Relaxed structures from a DFT study of gaseous TiCl4; name: titanium tetrachloride

They can include metastable forms and fragments. An ion may have rearranged or come apart. Learned potentials proposed many of the starting structures.

The cation of TiCl4 (4 Cl and 1 Ti atoms, charge +1, doublet), relaxed in ωB97X-D3(BJ):
5
pbc="F F F"
Ti 0.123 -0.21 0.107
Cl 1.591 -1.308 -0.919
Cl 0.228 2.012 -0.137
Cl -0.283 -0.899 2.049
Cl -1.659 0.405 -1.1

The anion of TiCl4 (4 Cl and 1 Ti atoms, charge -1, doublet), relaxed in ωB97X-D3(BJ):
5
pbc="F F F"
Ti -0.001 0 -0.003
Cl 1.598 -1.116 -1.185
Cl 0.609 2.196 -0.071
Cl -0.128 -0.758 2.143
Cl -2.078 -0.323 -0.885
